Relaxed surfaces of N7Ti6In2 (P63/mmc)

Miller indices refer to the conventional cell with roughly a = 3.0 Å, c = 43.6 Å. A slab's termination, or an adsorbate's site, needn't be the most stable one. Unless it was free, the lattice is the bulk crystal's, which may come from another functional.

A (0001) slab (4 In, 14 N and 12 Ti atoms), relaxed in r2SCAN:
30
Lattice="3.0224 0 0 -1.5112 2.6175 0 0 0 55.117" pbc="T T F"
In 0 0 7.357
N 0 0 9.56
Ti 1.511 0.872 10.524
N 0 1.745 11.824
Ti 0 0 13.055
N 1.511 0.872 14.248
Ti 0 1.745 15.438
N 0 0 16.671
Ti 1.511 0.872 17.904
N 0 1.745 19.095
Ti 0 0 20.289
N 1.511 0.872 21.517
Ti 0 1.745 22.831
N 0 0 23.781
In 0 0 26.005
In 0 0 29.112
N 0 0 31.336
Ti 0 1.745 32.286
N 1.511 0.872 33.6
Ti 0 0 34.828
N 0 1.745 36.022
Ti 1.511 0.872 37.213
N 0 0 38.446
Ti 0 1.745 39.679
N 1.511 0.872 40.869
Ti 0 0 42.062
N 0 1.745 43.293
Ti 1.511 0.872 44.593
N 0 0 45.557
In 0 0 47.76
